Relaxed surfaces of Mn4Te4Hg (P4/nmm)

Miller indices refer to the conventional cell with roughly a = 4.3 Å, c = 27.8 Å. A slab's termination, or an adsorbate's site, needn't be the most stable one. Unless it was free, the lattice is the bulk crystal's, which may come from another functional.

A (001) slab (2 Hg, 8 Mn and 8 Te atoms), relaxed in r2SCAN+rVV10 with the first 10 atoms held:
18
Lattice="4.3294 0 0 0 4.3294 0 0 0 39.2866" pbc="T T F"
Hg 2.165 0 12.914
Hg 0 2.165 14.148
Te 2.165 0 16.635
Mn 0 0 18.28
Mn 2.165 2.165 18.28
Te 0 2.165 19.922
Te 2.165 0 22.748
Mn 0 0 24.391
Mn 2.165 2.165 24.391
Te 0 2.165 26.034
Te 2.165 0 7.117
Mn 0 0 8.762
Mn 2.165 2.165 8.762
Te 0 2.165 10.408
Te 2.165 0 28.887
Mn 0 0 30.532
Mn 2.165 2.165 30.532
Te 0 2.165 32.177

A (001) slab (2 Hg, 8 Mn and 8 Te atoms), relaxed in r2SCAN+rVV10:
18
Lattice="4.3294 0 0 0 4.3294 0 0 0 39.2856" pbc="T T F"
Te 2.165 0 7.116
Mn 0 0 8.762
Mn 2.165 2.165 8.762
Te 0 2.165 10.407
Te 2.165 0 13.252
Mn 0 0 14.895
Mn 2.165 2.165 14.895
Te 0 2.165 16.54
Hg 2.165 0 19.029
Hg 0 2.165 20.257
Te 2.165 0 22.745
Mn 0 0 24.391
Mn 2.165 2.165 24.391
Te 0 2.165 26.033
Te 2.165 0 28.879
Mn 0 0 30.524
Mn 2.165 2.165 30.524
Te 0 2.165 32.169
